Relaxed surfaces of Mn2IrPtSiAl (P21/m)

Miller indices refer to the conventional cell with roughly a = 6.3 Å, b = 4.0 Å, c = 7.3 Å, beta = 90.3°. A slab's termination, or an adsorbate's site, needn't be the most stable one. Unless it was free, the lattice is the bulk crystal's, which may come from another functional.

A (100) slab (4 Al, 4 Ir, 8 Mn, 4 Pt and 4 Si atoms, net moment 33.2 μB), relaxed in r2SCAN:
24
Lattice="3.9833 0 0 0 7.3863 0 0 0 25.9379" pbc="T T F"
Mn 0.996 5.111 7.481
Al 2.987 6.535 8.327
Pt 0.996 0.466 8.374
Si 0.996 2.832 8.565
Ir 2.987 4.132 8.958
Mn 2.987 1.566 9.83
Mn 0.996 5.914 10.221
Ir 0.996 3.293 10.97
Si 2.987 4.533 11.324
Al 0.996 0.902 11.539
Pt 2.987 6.861 11.911
Mn 2.987 2.294 12.773
Mn 0.996 4.986 13.164
Pt 0.996 0.418 14.027
Al 2.987 6.377 14.399
Si 0.996 2.746 14.614
Ir 2.987 3.986 14.968
Mn 2.987 1.365 15.717
Mn 0.996 5.714 16.107
Ir 0.996 3.148 16.98
Si 2.987 4.447 17.373
Al 0.996 0.744 17.61
Pt 2.987 6.813 17.564
Mn 2.987 2.168 18.457

A (101) slab (6 Al, 6 Ir, 12 Mn, 6 Pt and 6 Si atoms, net moment 48.2 μB), relaxed in r2SCAN:
36
Lattice="3.9833 0 0 0 9.4345 0 0 0 27.3885" pbc="T T F"
Mn 2.987 2.006 7.727
Pt 0.996 0.128 7.751
Si 2.987 5.047 7.795
Mn 0.996 6.513 8.235
Al 2.987 8.285 8.207
Ir 0.996 3.884 8.289
Al 0.996 1.772 9.661
Mn 2.987 3.561 10.055
Ir 2.987 6.472 10.125
Mn 0.996 8.594 10.196
Si 0.996 5.145 10.58
Pt 2.987 0.979 11.053
Si 2.987 8.174 11.891
Pt 0.996 3.1 12.01
Ir 0.996 6.93 12.31
Mn 2.987 4.968 12.445
Mn 0.996 0.299 13.028
Al 2.987 2.278 13.238
Al 0.996 5.193 14.15
Mn 2.987 7.172 14.361
Mn 0.996 2.503 14.943
Ir 2.987 0.541 15.079
Pt 2.987 4.371 15.379
Si 0.996 8.732 15.497
Pt 0.996 6.492 16.336
Si 2.987 2.326 16.808
Mn 2.987 8.311 17.193
Ir 0.996 0.999 17.263
Mn 0.996 3.91 17.333
Al 2.987 5.699 17.728
Ir 2.987 3.587 19.099
Mn 2.987 0.958 19.153
Al 0.996 8.621 19.182
Si 0.996 2.424 19.593
Pt 2.987 7.343 19.637
Mn 0.996 5.465 19.661

A (10-1) slab (6 Al, 6 Ir, 12 Mn, 6 Pt and 6 Si atoms, net moment 48.7 μB), relaxed in r2SCAN:
36
Lattice="3.9833 0 0 0 9.6006 0 0 0 26.7351" pbc="T T F"
Si 0.996 3.093 7.161
Mn 2.987 1.288 7.315
Mn 0.996 5.766 7.582
Pt 2.987 7.976 7.809
Al 0.996 9.232 8.063
Ir 2.987 3.79 8.222
Ir 0.996 1.855 9.281
Al 2.987 6.009 9.315
Pt 0.996 7.343 9.953
Mn 2.987 9.556 10.032
Si 2.987 2.636 10.313
Mn 0.996 4.436 10.27
Si 0.996 8.851 11.786
Mn 2.987 7.026 11.886
Mn 0.996 1.903 12.064
Pt 2.987 4.122 12.205
Ir 2.987 0.009 12.842
Al 0.996 5.45 12.845
Al 2.987 2.244 13.89
Ir 0.996 7.686 13.893
Pt 0.996 3.573 14.531
Mn 2.987 5.792 14.671
Mn 0.996 0.668 14.85
Si 2.987 8.444 14.949
Si 0.996 5.059 16.422
Mn 2.987 3.259 16.465
Mn 0.996 7.739 16.703
Pt 2.987 0.351 16.782
Al 0.996 1.686 17.42
Ir 2.987 5.84 17.454
Ir 0.996 3.904 18.513
Al 2.987 8.064 18.672
Pt 0.996 9.319 18.926
Mn 2.987 1.928 19.153
Mn 0.996 6.407 19.42
Si 2.987 4.602 19.574

A (201) slab (8 Al, 8 Ir, 16 Mn, 8 Pt and 8 Si atoms, net moment 66 μB), relaxed in r2SCAN with the first 20 atoms held:
48
Lattice="3.9833 0 0 0 15.8462 0 0 0 24.8841" pbc="T T F"
Mn 0.996 14.55 10.35
Pt 0.996 8.771 10.457
Mn 0.996 5.833 10.708
Al 0.996 1.437 10.786
Al 2.987 7.573 11.301
Mn 2.987 3.178 11.378
Pt 2.987 0.24 11.629
Mn 2.987 10.306 11.736
Si 2.987 13.724 11.984
Ir 0.996 12.432 12.129
Ir 2.987 5.588 12.755
Si 0.996 4.296 12.9
Mn 0.996 7.714 13.148
Pt 0.996 1.935 13.255
Mn 0.996 14.843 13.506
Al 0.996 10.447 13.583
Al 2.987 0.737 14.098
Mn 2.987 12.188 14.176
Pt 2.987 9.25 14.427
Mn 2.987 3.47 14.534
Si 0.996 2.261 7.137
Ir 2.987 3.424 7.301
Mn 0.996 5.516 7.586
Al 0.996 8.328 7.899
Pt 0.996 15.798 7.974
Mn 0.996 12.767 8.113
Al 2.987 14.507 8.408
Pt 2.987 7.16 8.783
Mn 2.987 9.931 8.782
Mn 2.987 1.481 8.95
Si 2.987 4.786 9.187
Ir 0.996 3.485 9.413
Ir 2.987 12.446 9.879
Si 0.996 11.119 10.121
Si 2.987 6.901 14.763
Ir 0.996 5.574 15.006
Ir 2.987 14.535 15.471
Si 0.996 13.234 15.697
Mn 0.996 0.693 15.934
Mn 0.996 8.09 16.102
Pt 0.996 10.861 16.101
Al 0.996 3.514 16.477
Mn 2.987 5.253 16.771
Pt 2.987 2.222 16.91
Al 2.987 9.692 16.985
Mn 2.987 12.504 17.298
Ir 0.996 14.596 17.583
Si 2.987 15.759 17.748
